Relaxed surfaces of HgSn13Se26 (R-3)

Miller indices refer to the conventional cell with roughly a = 13.9 Å, c = 19.4 Å. A slab's termination, or an adsorbate's site, needn't be the most stable one. Unless it was free, the lattice is the bulk crystal's, which may come from another functional.

A (0001) slab (2 Hg, 52 Se and 26 Sn atoms), relaxed in r2SCAN+rVV10 with the first 40 atoms held:
80
Lattice="13.8605 0 0 -6.9302 12.0035 0 0 0 25.5139" pbc="T T F"
Se 0.545 2.179 10.267
Se -5.316 10.442 10.267
Se 4.771 11.386 10.267
Se 8.009 0.289 10.384
Se 4.204 1.225 10.376
Se 10.698 3.028 10.376
Se 6.93 4.001 10.404
Se 3.176 4.923 10.384
Se -0.49 5.854 10.364
Se 9.606 6.792 10.384
Se 5.889 7.751 10.376
Se 2.106 8.652 10.364
Se -1.615 9.501 10.364
Hg 0 0 11.973
Se 0 8.002 13.541
Se 8.546 2.502 13.581
Se 4.824 3.352 13.581
Se 1.041 4.253 13.569
Se -2.675 5.212 13.561
Se 7.421 6.15 13.581
Se 3.754 7.081 13.561
Se -3.768 8.975 13.569
Se 2.727 10.779 13.569
Se -1.079 11.715 13.561
Se 2.16 0.617 13.678
Se 12.246 1.562 13.678
Se 6.385 9.825 13.678
Sn 8.025 0.357 15.082
Sn 3.227 4.876 15.082
Sn -0.543 5.828 15.082
Sn 9.539 6.771 15.082
Sn 2.154 8.619 15.082
Sn -1.611 9.56 15.082
Sn 6.93 4.001 15.173
Sn 4.321 1.231 15.264
Sn 0.543 2.174 15.265
Sn 10.634 3.127 15.264
Sn 5.836 7.646 15.264
Sn -5.319 10.446 15.265
Sn 4.776 11.387 15.265
Se 0 0 7.158
Se 10.098 0.952 7.178
Se 2.706 2.782 7.178
Se -1.096 3.72 7.184
Se 1.629 6.513 7.201
Se -2.104 7.337 7.201
Se 7.987 8.269 7.178
Se 4.256 9.195 7.184
Se 0.475 10.157 7.201
Se -3.161 11.092 7.184
Se 6.388 1.842 7.269
Se 9.071 4.611 7.269
Se 5.332 5.551 7.269
Sn 2.157 0.624 8.69
Sn 12.242 1.556 8.69
Sn 1.089 4.37 8.697
Sn -3.69 8.876 8.697
Sn 6.392 9.824 8.69
Sn 2.601 10.761 8.697
Sn 8.522 2.458 8.831
Sn 4.798 3.394 8.831
Sn -2.661 5.219 8.847
Sn 7.471 6.151 8.831
Sn 3.741 7.09 8.847
Sn 0 8.002 8.796
Sn -1.08 11.698 8.847
Se 1.627 6.43 16.645
Se -2.175 7.379 16.645
Se 0.548 10.197 16.645
Se 0 0 16.797
Se 10.097 0.923 16.77
Se 6.447 1.853 16.752
Se 2.681 2.797 16.77
Se -1.044 3.739 16.772
Se 9.032 4.657 16.752
Se 5.311 5.493 16.752
Se 8.012 8.283 16.77
Se 4.214 9.229 16.772
Se -3.17 11.038 16.772
Hg 0 8.002 19.152

A (11-20) slab (3 Hg, 78 Se and 39 Sn atoms), relaxed in r2SCAN+rVV10 with the first 34 atoms held:
120
Lattice="10.2477 0 0 1.7485 14.9964 0 0 0 36.6503" pbc="T T F"
Se 5.936 5.483 15.65
Se 1.708 12.985 15.599
Sn 3.017 1.801 15.716
Se 9.575 6.552 16.166
Sn 2.45 10.454 16.171
Se 5.371 14.159 16.219
Se 7.289 0.307 16.71
Sn 10.282 3.954 16.714
Se 3.159 7.855 16.711
Se 0.767 1.421 17.246
Sn 9.775 12.791 17.231
Se 6.804 8.908 17.284
Se 4.44 2.585 17.835
Sn 7.368 6.285 17.782
Se 10.486 10.191 17.78
Sn 5.124 0 18.325
Se 8.103 3.724 18.325
Hg 0.874 7.498 18.325
Se 3.893 11.272 18.325
Se 7.556 12.411 18.815
Se 1.51 4.805 18.871
Sn 4.628 8.711 18.869
Sn 2.221 2.206 19.42
Se 5.193 6.088 19.366
Se 11.23 13.576 19.404
Se 8.837 7.142 19.939
Sn 1.714 11.042 19.936
Se 4.707 14.69 19.941
Se 6.625 0.837 20.431
Sn 9.547 4.542 20.48
Se 2.422 8.445 20.485
Sn 8.979 13.195 20.934
Se 6.06 9.513 21
Se 10.288 2.012 21.052
Se 5.271 8.742 6.762
Se 7.261 4.544 7.934
Se 2.523 11.291 7.866
Sn 6.282 6.834 8.087
Se 2.14 1.149 8.262
Se 0.7 5.424 8.56
Hg 10.244 0.016 8.689
Se 9.97 13.604 8.802
Sn 3.697 9.182 8.871
Sn 1.38 3.215 9.5
Se 4.181 6.572 9.551
Se 8.019 7.821 9.759
Sn 11.209 11.432 9.932
Se 5.557 1.123 10.069
Sn 8.766 5.202 10.123
Se 1.485 8.855 10.441
Se 9.473 2.571 10.759
Se 5.215 10.057 10.825
Sn 8.346 13.955 11.056
Se 8.9 11.285 11.32
Se 3.06 3.719 11.393
Sn 5.904 7.469 11.537
Se 6.639 4.88 11.862
Se 2.373 12.4 11.886
Sn 3.884 1.214 12.065
Se 10.265 5.964 12.348
Sn 3.069 9.765 12.528
Se 6.095 13.556 12.499
Se 9.832 14.714 13.04
Sn 0.77 3.451 13.05
Se 3.759 7.217 13.113
Se 1.576 0.878 13.406
Se 7.498 8.335 13.507
Sn 10.438 12.089 13.56
Sn 8.105 5.663 13.992
Se 5.25 2.039 14.118
Se 11.135 9.532 14.08
Se 8.832 3.086 14.585
Se 4.601 10.708 14.552
Sn 7.551 14.379 14.66
Se 2.248 4.334 15.134
Sn 5.373 8.122 15.136
Se 8.26 11.823 15.123
Se 3.736 3.173 21.527
Sn 6.623 6.875 21.514
Se 9.748 10.663 21.516
Sn 4.445 0.617 21.991
Se 7.395 4.288 22.098
Se 3.164 11.911 22.065
Se 6.746 12.957 22.532
Se 0.861 5.464 22.57
Sn 3.891 9.334 22.658
Sn 1.558 2.907 23.09
Se 4.498 6.662 23.144
Se 10.42 14.118 23.245
Se 8.237 7.779 23.537
Se 2.164 0.283 23.611
Sn 11.227 11.545 23.6
Sn 8.927 5.232 24.122
Se 5.901 1.44 24.151
Se 1.731 9.032 24.302
Sn 8.112 13.783 24.585
Se 9.623 2.596 24.764
Se 5.357 10.116 24.789
Sn 6.092 7.527 25.113
Se 3.096 3.711 25.33
Se 8.936 11.277 25.258
Sn 3.651 1.042 25.595
Se 6.781 4.939 25.826
Se 2.523 12.425 25.892
Se 10.511 6.141 26.209
Sn 3.231 9.794 26.527
Se 6.439 13.874 26.581
Sn 0.788 3.565 26.718
Se 3.977 7.175 26.891
Se 7.815 8.424 27.099
Sn 10.616 11.782 27.151
Se 2.026 1.392 27.848
Sn 8.299 5.814 27.779
Hg 1.752 14.981 27.962
Se 11.297 9.572 28.09
Se 9.856 13.847 28.389
Sn 5.714 8.162 28.563
Se 4.735 10.452 28.716
Se 9.473 3.705 28.784
Se 6.725 6.255 29.888

A (01-11) slab (4 Hg, 104 Se and 52 Sn atoms), relaxed in r2SCAN+rVV10 with the first 59 atoms held:
160
Lattice="13.8605 0 0 -6.9302 22.6469 0 0 0 27.9562" pbc="T T F"
Se -1.614 18.559 11.621
Sn 8.541 5.274 11.714
Se -2.16 14.511 11.66
Se -2.675 10.724 11.856
Sn 0.543 20.229 11.943
Se 10.698 6.866 12.02
Hg 0 16.285 12.041
Se 10.093 3.056 12.062
Sn -0.543 12.341 12.139
Se 2.675 21.845 12.226
Sn 12.25 4.649 12.368
Se 2.16 18.058 12.422
Se 1.614 14.011 12.461
Se 0.545 6.323 12.682
Se 1.041 10.223 12.674
Sn 4.321 19.728 12.742
Se 0 2.517 12.873
Sn 3.227 11.836 12.948
Se 6.44 21.331 13.01
Se 5.851 17.478 13.128
Sn 2.154 4.15 13.166
Se 5.315 13.594 13.31
Se 4.824 9.756 13.445
Sn -5.836 19.111 13.387
Se 4.204 5.91 13.549
Se 3.754 2.045 13.664
Sn 6.93 11.45 13.737
Se -3.754 20.854 13.811
Se -4.204 16.989 13.926
Se 9.036 13.144 14.03
Sn 5.836 3.789 14.088
Se 8.546 9.306 14.165
Se 8.009 5.421 14.347
Sn -2.154 18.75 14.309
Se 7.421 1.569 14.465
Sn -3.227 11.063 14.527
Se 0 20.383 14.602
Sn 9.539 3.171 14.733
Se -1.041 12.677 14.801
Se -0.545 16.576 14.793
Se -1.614 8.889 15.014
Se 11.701 4.842 15.053
Sn 1.611 18.251 15.107
Se 11.185 1.055 15.249
Sn 0.543 10.559 15.336
Hg 0 6.615 15.434
Se 3.768 19.843 15.413
Sn -0.543 2.671 15.532
Se 3.163 16.034 15.455
Se 2.675 12.175 15.618
Se 2.16 8.388 15.815
Sn 5.319 17.626 15.761
Se 1.614 4.341 15.854
Se 1.041 0.553 16.067
Sn 4.321 10.059 16.135
Se 7.476 19.301 16.075
Sn 3.227 2.167 16.341
Se 6.93 15.494 16.265
Se 6.44 11.661 16.403
Se 2.805 14.094 7.043
Se 6.937 16.528 7.132
Sn 13.018 0.629 7.152
Se 1.307 2.14 7.313
Se 1.785 6.443 7.259
Se 5.864 9.005 7.47
Se -6.223 21.071 7.707
Sn 5.015 15.009 7.765
Se 5.058 1.446 7.884
Se -3.123 16.167 7.939
Sn 3.915 7.485 8.042
Se 6.553 12.953 8.052
Sn 2.706 0.208 8.241
Se 5.469 5.406 8.27
Se 8.702 0.759 8.36
Se 9.609 8.671 8.382
Sn 8.555 14.818 8.396
Se -2.624 20.544 8.492
Hg 7.237 3.028 8.697
Sn 7.468 7.262 8.706
Se -3.719 12.631 8.714
Sn -0.502 22.131 8.941
Se 9.109 5.071 8.999
Sn -1.646 14.394 9.117
Se 0.004 12.275 9.342
Se 0.468 16.029 9.316
Se 1.02 19.917 9.298
Sn 11.246 6.937 9.473
Se -1.113 4.616 9.632
Se -0.562 8.445 9.561
Sn 2.129 13.95 9.68
Sn 3.231 21.621 9.678
Se 12.293 0.664 9.851
Sn 1.017 6.333 9.859
Se 4.845 19.488 9.997
Se 3.699 11.743 10.249
Se 4.338 15.544 10.215
Sn 6.942 21.191 10.316
Se 2.666 4.05 10.499
Se 3.269 7.9 10.511
Sn 5.858 13.299 10.707
Se 2.155 0.24 10.816
Se -5.31 19.018 10.753
Se 8.004 15.039 10.947
Sn 4.758 5.636 10.954
Se 7.445 11.146 11.101
Sn -3.216 20.731 11.142
Se 6.884 7.392 11.264
Se 6.417 3.541 11.423
Sn 9.542 12.788 11.363
Se -1 22.402 11.513
Se 5.84 7.798 16.463
Sn -4.807 17.186 16.578
Se 5.301 3.956 16.694
Se 4.859 0.051 16.809
Sn 8.024 9.508 16.799
Se -3.263 14.946 16.94
Se -2.793 18.971 16.939
Sn 6.945 1.863 17.074
Se 10.128 11.171 17.211
Se 9.613 7.313 17.267
Sn -1.107 16.877 17.42
Se 9.082 3.427 17.471
Se 1.52 22.242 17.52
Se 0.488 14.464 17.705
Sn -2.09 9.028 17.771
Se 1.159 18.339 17.805
Sn 10.647 1.267 18.005
Se 0.059 10.706 18.048
Se -0.515 6.929 18.231
Sn 2.662 16.011 18.242
Se 12.856 2.866 18.311
Sn 1.611 8.522 18.353
Se 4.709 17.777 18.544
Sn 0.654 0.754 18.642
Se 3.768 10.196 18.786
Se 4.358 14.041 18.758
Sn 6.361 15.654 18.787
Hg 7.087 19.742 18.928
Se 2.69 2.475 19.023
Sn 5.221 7.905 19
Se 5.572 21.784 19.058
Se 8.337 17.521 19.256
Sn 4.353 0.293 19.38
Se 2.997 6.691 19.527
Se 7.384 9.564 19.543
Sn -3.557 14.679 19.477
Se 6.295 2.153 19.737
Sn 8.626 7.304 19.661
Se -4.755 21.63 19.901
Sn 7.857 0.088 19.991
Se 6.598 5.856 19.955
Se 7.966 13.979 20.11
Sn -0.168 14.863 20.149
Se -2.022 16.748 20.095
Se -2.64 9.494 20.342
Se -1.912 13.038 20.621
Se -0.962 21.194 20.628
Se 10.028 1.062 20.712
Se 1.878 16.018 20.918
Se 10.682 7.374 21.137

A (13-41) slab (4 Hg, 104 Se and 52 Sn atoms), relaxed in r2SCAN+rVV10 with the first 66 atoms held:
160
Lattice="15.0979 0 0 5.1754 21.5048 0 0 0 26.6398" pbc="T T F"
Se 3.956 2.131 11.22
Se 5.95 5.459 11.223
Se 14.53 7.006 11.23
Se 7.862 8.723 11.25
Se 16.512 10.353 11.241
Se 9.813 12.06 11.246
Se 5.213 16.976 11.213
Se 13.844 18.616 11.196
Se 7.178 20.332 11.181
Se 10.508 0.416 11.261
Se 12.496 3.793 11.257
Se 18.378 13.686 11.281
Se 11.824 15.392 11.28
Sn 8.501 6.155 11.991
Sn 14.364 16.05 12.03
Sn 7.624 17.777 12.036
Sn 16.342 19.389 12.039
Sn 12.959 1.247 12.129
Sn 6.415 2.968 12.063
Sn 15.045 4.434 12.058
Sn 1.932 7.784 12.066
Sn 10.294 9.518 12.082
Sn 3.914 11.13 12.085
Sn 12.272 12.858 12.091
Sn 5.769 14.454 12.06
Sn 9.606 21.123 12.055
Se 14.812 13.515 12.841
Se 8.257 15.222 12.84
Se 6.93 0.396 12.891
Se 15.51 1.943 12.898
Se 8.964 3.609 12.863
Se 2.406 5.271 12.901
Se 10.952 6.987 12.859
Se 4.359 8.575 12.939
Se 12.792 10.291 12.925
Se 6.324 11.931 12.908
Se 16.822 16.847 12.875
Se 10.123 18.554 12.88
Se 18.773 20.184 12.871
Hg 12.724 19.271 13.701
Se 3.451 0.191 14.526
Se 13.949 5.107 14.493
Se 7.482 6.747 14.476
Se 15.914 8.463 14.462
Se 9.321 10.051 14.542
Se 17.867 11.767 14.5
Se 11.309 13.429 14.538
Se 4.763 15.095 14.503
Se 13.343 16.642 14.51
Se 6.676 18.359 14.53
Se 15.326 19.989 14.521
Se 12.016 1.817 14.561
Se 5.462 3.523 14.56
Sn 14.505 2.584 15.341
Sn 8.002 4.18 15.31
Sn 16.359 5.908 15.316
Sn 9.98 7.52 15.319
Sn 3.244 9.254 15.335
Sn 5.228 12.604 15.343
Sn 13.858 14.07 15.338
Sn 7.314 15.791 15.272
Sn 15.843 17.42 15.346
Sn 5.909 0.989 15.371
Sn 11.773 10.883 15.41
Sn 9.107 19.154 15.362
Sn 17.825 20.765 15.365
Hg 15.081 0.041 6.742
Se 3.038 0.456 7.508
Se 13.515 5.42 7.529
Se 17.431 11.983 7.525
Se 6.163 18.668 7.548
Se 14.762 20.326 7.503
Se 11.482 2.138 7.573
Se 4.86 3.824 7.563
Se 6.672 7.166 7.589
Se 8.688 10.519 7.553
Se 10.606 13.844 7.611
Se 4.154 15.357 7.589
Se 12.682 17.145 7.55
Se 15.276 8.821 7.765
Sn 6.847 4.874 8.832
Sn 8.68 8.219 8.801
Sn 10.683 11.56 8.829
Sn 12.663 14.911 8.821
Sn 6.2 16.394 8.831
Sn 14.788 18.071 8.786
Sn 8.198 19.711 8.845
Sn 4.989 1.555 8.858
Sn 13.458 3.182 8.888
Sn 15.492 6.402 8.863
Sn 2.411 9.788 8.875
Sn 4.244 13.123 8.893
Sn 16.686 21.397 8.882
Se 9.417 5.597 9.504
Se 2.945 7.179 9.537
Se 7.494 2.289 9.599
Se 0.966 3.834 9.601
Se 11.312 8.931 9.56
Se 4.932 10.524 9.635
Se 13.283 12.258 9.558
Se 6.806 13.832 9.606
Se 15.324 15.477 9.556
Se 8.772 17.152 9.61
Se 17.355 18.816 9.601
Se 14.045 0.619 9.704
Se 10.72 20.432 9.676
Hg 13.909 9.636 10.177
Se 10.54 4.926 16.031
Se 12.484 8.254 16.026
Se 0.032 0.021 16.096
Se 8.501 1.605 16.051
Se 1.93 3.352 16.108
Se 3.827 6.657 16.092
Se 5.806 9.989 16.087
Se 14.42 11.538 16.051
Se 7.808 13.231 16.1
Se 16.412 14.86 16.059
Se 9.781 16.599 16.113
Se 18.355 18.157 16.088
Se 11.627 19.905 16.215
Hg 6.442 7.377 17.23
Se 6.259 16.392 17.738
Se 5.003 1.559 17.847
Se 13.526 3.136 17.807
Se 7.092 4.744 17.842
Se 15.393 6.499 17.768
Se 4.258 13.158 17.8
Se 12.935 14.667 17.847
Se 14.86 18.003 17.775
Se 8.116 19.719 17.787
Se 16.814 21.318 17.847
Se 9.071 8.035 17.852
Se 17.398 9.818 17.863
Se 10.994 11.363 17.925
Sn 14.217 0.51 18.516
Sn 7.707 2.07 18.525
Sn 0.975 3.866 18.493
Sn 9.752 5.391 18.481
Sn 2.843 7.186 18.473
Sn 11.777 8.728 18.507
Sn 4.878 10.582 18.474
Sn 13.633 12.068 18.488
Sn 6.888 13.824 18.486
Sn 15.519 15.382 18.474
Sn 8.791 17.112 18.501
Sn 17.462 18.704 18.493
Sn 10.685 20.457 18.61
Se 5.076 8.162 19.594
Se 9.791 3.121 19.716
Se 11.758 6.427 19.747
Se 13.805 9.768 19.706
Se 15.647 13.105 19.736
Se 19.504 19.729 19.739
Se 1.091 1.613 19.789
Se 6.85 11.562 19.808
Se 8.876 14.849 19.785
Se 17.471 16.463 19.801
Se 12.815 21.365 19.832
Se 2.892 5.005 19.852
Se 10.681 18.209 19.905

A (3-1-21) slab (3 Hg, 78 Se and 39 Sn atoms), relaxed in r2SCAN+rVV10 with the first 58 atoms held:
120
Lattice="10.2477 0 0 -2.6227 23.5379 0 0 0 29.7837" pbc="T T F"
Se 6.258 19.608 11.69
Sn 4.25 7.166 11.8
Se -0.381 18.262 11.909
Se 3.313 17.045 12.044
Sn 1.347 4.736 12.196
Se 6.952 15.872 12.222
Se 0.537 14.466 12.36
Sn 8.672 2.191 12.521
Se 4.181 13.291 12.597
Se 7.863 11.919 12.693
Se 1.27 10.725 12.896
Sn 3.127 23.178 12.857
Se 4.933 9.492 13.029
Se 8.607 8.206 13.249
Sn 0.395 20.544 13.191
Se 2.085 6.983 13.434
Sn 7.659 18.193 13.511
Se 5.751 5.746 13.566
Se 9.414 4.44 13.813
Sn 4.745 15.651 13.845
Se 2.852 3.189 13.898
Hg 8.499 14.332 14.007
Se 6.522 1.936 14.117
Se -0.041 0.685 14.202
Sn 2.006 13.012 14.17
Se 1 22.918 14.449
Sn -0.908 10.47 14.503
Se 4.666 21.68 14.581
Sn 6.356 8.119 14.823
Se -1.856 20.457 14.765
Se 1.818 19.171 14.985
Se 5.48 17.938 15.118
Sn 3.623 5.486 15.157
Se -1.113 16.745 15.321
Se 2.57 15.373 15.417
Sn 0.701 2.935 15.493
Se 6.214 14.197 15.655
Sn 8.027 0.39 15.818
Se -0.201 12.791 15.793
Se 3.437 11.618 15.971
Se 7.132 10.401 16.106
Sn 2.501 21.497 16.215
Se 0.493 9.056 16.324
Se 4.188 7.839 16.459
Se 7.826 6.666 16.637
Sn -0.402 19.067 16.612
Se 1.411 5.26 16.775
Sn 6.924 16.522 16.937
Se 5.055 4.084 17.013
Se 8.738 2.712 17.109
Se 2.145 1.519 17.312
Sn 4.002 13.971 17.273
Se 5.807 0.286 17.445
Sn 1.269 11.338 17.607
Se 6.858 22.538 17.665
Se 0.336 21.315 17.849
Sn 8.533 8.987 17.927
Se 4.003 20.077 17.981
Se 3.58 7.352 7.001
Se 0.842 4.574 7.302
Se 8.459 1.791 7.719
Se 2.995 22.799 8.039
Se 0.101 20.304 8.347
Se 7.348 17.897 8.64
Hg 6.702 21.822 8.62
Sn 4.574 8.837 8.796
Sn 1.976 6.29 8.86
Se 4.481 15.417 8.943
Sn 9.517 3.668 9.18
Se 1.637 12.813 9.299
Se 5.573 11.03 9.407
Sn 6.706 1.092 9.507
Se -0.949 10.05 9.727
Sn 1.231 22.089 9.823
Se 6.345 7.353 10.069
Sn -1.735 19.717 10.101
Se 2.471 8.599 10.277
Se -0.231 6.085 10.445
Sn 5.588 17.249 10.419
Se 3.506 4.885 10.48
Se 7.214 3.549 10.675
Sn 2.839 14.614 10.752
Se 0.692 2.363 10.94
Se 4.373 1.014 10.992
Sn -0.058 12.042 11.089
Sn 7.172 9.692 11.23
Se 5.438 23.336 11.335
Se -1.04 22.029 11.405
Se 2.619 20.779 11.625
Sn 5.567 6.467 18.194
Se 7.628 18.825 18.229
Se 1.098 17.527 18.33
Sn 2.839 3.977 18.512
Se 4.748 16.333 18.547
Se 8.426 15.036 18.597
Sn -0.129 1.301 18.794
Se 1.853 13.751 18.888
Se 5.57 12.515 19.033
Sn 4.563 22.483 19.229
Se -0.967 11.25 19.284
Se 2.772 9.973 19.374
Se -0.031 7.459 19.583
Sn 1.759 19.921 19.581
Se 6.405 8.657 19.706
Sn -1.128 17.439 19.902
Se 3.84 5.85 20.056
Sn 6.226 14.95 20.237
Se 1.239 2.918 20.541
Sn 3.388 12.491 20.613
Se 8.428 0.789 20.684
Sn 0.603 9.963 20.932
Hg 9.401 4.117 21.081
Se 2.943 21.712 21.076
Sn 8.225 7.514 21.168
Se 0.06 19.22 21.393
Se 7.304 5.227 21.7
Se 7.542 16.59 21.763
Se 4.544 14.265 22.089
Se 1.774 11.668 22.466
Se -0.99 9.096 22.835

A (3-1-21) slab (5 Hg, 130 Se and 65 Sn atoms), relaxed in r2SCAN+rVV10 with the first 58 atoms held:
200
Lattice="10.2477 0 0 -2.6227 23.5379 0 0 0 38.6144" pbc="T T F"
Se 7.132 10.401 16.106
Sn 2.501 21.497 16.215
Se 0.493 9.056 16.324
Se 4.188 7.839 16.459
Se 7.826 6.666 16.637
Sn -0.402 19.067 16.612
Se 1.411 5.26 16.775
Sn 6.924 16.522 16.937
Se 5.055 4.084 17.013
Se 8.738 2.712 17.109
Se 2.145 1.519 17.312
Sn 4.002 13.971 17.273
Se 5.807 0.286 17.445
Sn 1.269 11.338 17.607
Se 6.858 22.538 17.665
Se 0.336 21.315 17.849
Sn 8.533 8.987 17.927
Se 4.003 20.077 17.981
Se 7.666 18.772 18.228
Sn 5.619 6.445 18.26
Se 1.103 17.521 18.313
Hg 9.373 5.125 18.423
Se 4.773 16.268 18.532
Sn 2.88 3.806 18.585
Se 8.458 15.017 18.617
Sn -0.034 1.264 18.919
Se 1.874 13.711 18.864
Se 5.54 12.474 18.996
Se -0.982 11.251 19.181
Sn 4.608 22.451 19.239
Se 2.692 9.965 19.401
Se 6.355 8.732 19.534
Sn 1.875 19.817 19.573
Se -0.238 7.538 19.737
Se 3.444 6.166 19.833
Sn -1.047 17.266 19.909
Se 7.088 4.991 20.07
Se 0.673 3.585 20.208
Sn 6.278 14.721 20.234
Se 4.312 2.412 20.386
Se 8.006 1.195 20.521
Sn 3.375 12.291 20.63
Se -1.255 23.387 20.74
Se 2.439 22.17 20.875
Sn 0.473 9.861 21.027
Se 6.078 20.997 21.053
Se -0.338 19.592 21.19
Sn 7.798 7.316 21.352
Se 3.307 18.416 21.428
Se 6.989 17.044 21.524
Sn 4.876 4.765 21.688
Se 0.396 15.851 21.727
Se 4.059 14.617 21.86
Sn 2.143 2.132 22.022
Se 7.733 13.331 22.08
Se 1.211 12.109 22.265
Sn 6.785 23.318 22.342
Se 4.877 10.871 22.396
Se 3.526 7.35 7.04
Se 0.86 4.543 7.332
Se 8.469 1.756 7.71
Se 3.038 22.737 8.042
Se 0.02 20.369 8.341
Se 7.283 17.969 8.634
Hg 6.612 21.816 8.585
Sn 4.56 8.792 8.846
Sn 1.965 6.271 8.905
Se 4.576 15.316 8.951
Sn 9.521 3.633 9.182
Se 5.626 10.986 9.339
Se 1.768 12.66 9.322
Sn 6.723 1.055 9.497
Se -0.877 9.936 9.739
Sn 1.223 22.102 9.81
Se 6.298 7.312 10.13
Sn -1.832 19.808 10.105
Se 2.467 8.582 10.342
Sn 5.585 17.219 10.422
Se 3.502 4.888 10.531
Se -0.232 6.044 10.473
Se 7.244 3.501 10.684
Sn 2.939 14.502 10.751
Se 0.704 2.306 10.928
Se 4.407 0.997 10.973
Sn 0.084 11.89 11.113
Sn 7.186 9.677 11.178
Se 5.469 23.294 11.322
Se -1.094 22.112 11.387
Se 2.561 20.775 11.624
Se 6.168 19.618 11.728
Sn 4.189 7.161 11.927
Se -0.431 18.359 11.883
Se 3.317 16.989 11.987
Sn 1.331 4.646 12.202
Se 6.984 15.878 12.218
Se 0.583 14.387 12.3
Sn 8.713 2.13 12.525
Se 7.96 11.962 12.547
Se 4.261 13.232 12.637
Sn 3.193 23.144 12.846
Se 4.973 9.513 12.983
Se 1.38 10.654 13.027
Se 8.562 8.239 13.201
Sn 0.298 20.644 13.179
Se 2.035 6.906 13.516
Sn 7.633 18.241 13.504
Se 5.747 5.731 13.576
Se 9.419 4.401 13.804
Sn 4.758 15.658 13.842
Se 2.858 3.173 13.898
Hg 8.569 14.319 13.995
Se 6.532 1.9 14.101
Se -0.021 0.663 14.242
Sn 2.016 13.024 14.194
Se 1.032 22.947 14.434
Sn -0.928 10.458 14.486
Se 4.677 21.669 14.598
Sn 6.368 8.141 14.795
Se -1.889 20.488 14.787
Se 1.77 19.209 14.951
Se 5.464 17.936 15.114
Sn 3.626 5.472 15.183
Se -1.13 16.761 15.292
Se 2.573 15.384 15.401
Sn 0.704 2.926 15.508
Se 6.236 14.203 15.635
Sn 8.026 0.384 15.83
Se -0.204 12.785 15.791
Se 3.455 11.625 15.985
Se 8.517 9.593 22.646
Sn 3.871 20.777 22.669
Se 1.966 8.318 22.765
Hg 7.64 19.463 22.839
Se 5.64 7.093 22.963
Sn 1.134 18.149 22.993
Se 9.315 5.825 23.104
Se 2.749 4.517 23.295
Sn 8.468 15.616 23.307
Se 6.42 3.298 23.428
Se -0.11 2.056 23.592
Sn 5.514 13.201 23.639
Se 3.563 0.764 23.837
Se 4.605 23.069 23.949
Sn 2.694 10.622 23.957
Se -1.974 21.885 24.168
Sn -0.228 8.117 24.324
Se 1.704 20.506 24.265
Se 5.355 19.331 24.497
Se -1.073 17.91 24.645
Sn 7.111 5.585 24.656
Se 2.619 16.753 24.782
Se 6.254 15.47 24.942
Sn 4.261 3.089 25.035
Se -0.335 14.152 25.069
Se 3.277 13.001 25.254
Sn 1.339 0.67 25.434
Se 0.425 10.455 25.6
Se 6.913 11.672 25.591
Se 4.159 9.205 25.771
Sn 6.058 21.661 25.756
Se 7.869 7.92 26.027
Sn 3.159 19.103 26.095
Se 1.299 6.648 26.165
Se 4.942 5.443 26.322
Se 8.579 4.057 26.394
Sn 0.463 16.433 26.372
Sn 7.746 14.022 26.648
Se 2.045 2.973 26.676
Se 5.692 1.644 26.828
Se 9.354 0.438 27.039
Sn 4.622 11.615 26.996
Se 0.191 22.705 27.2
Sn 1.909 9.113 27.257
Se 3.869 21.463 27.363
Se 7.548 20.196 27.458
Sn 9.256 6.354 27.577
Se 0.995 18.85 27.685
Se 4.713 17.651 27.862
Sn 6.325 4.024 28.039
Se -1.813 16.31 28.01
Se 1.922 15.073 28.176
Sn 3.431 1.575 28.427
Se -0.879 12.557 28.4
Se 5.547 13.786 28.457
Sn -2.051 22.615 28.75
Se 2.966 10.89 28.855
Sn 5.339 20.1 29.071
Se 0.37 8.047 29.307
Sn 2.523 17.611 29.421
Se 7.669 5.759 29.516
Sn -0.265 15.074 29.709
Hg 8.568 9.3 29.833
Se 4.682 3.325 29.903
Sn 7.336 12.652 29.941
Se 1.723 0.885 30.234
Se 6.45 10.354 30.48
Se 6.608 21.772 30.6
Se 3.654 19.392 30.909
Se 0.898 16.775 31.255
Se 8.361 14.24 31.606
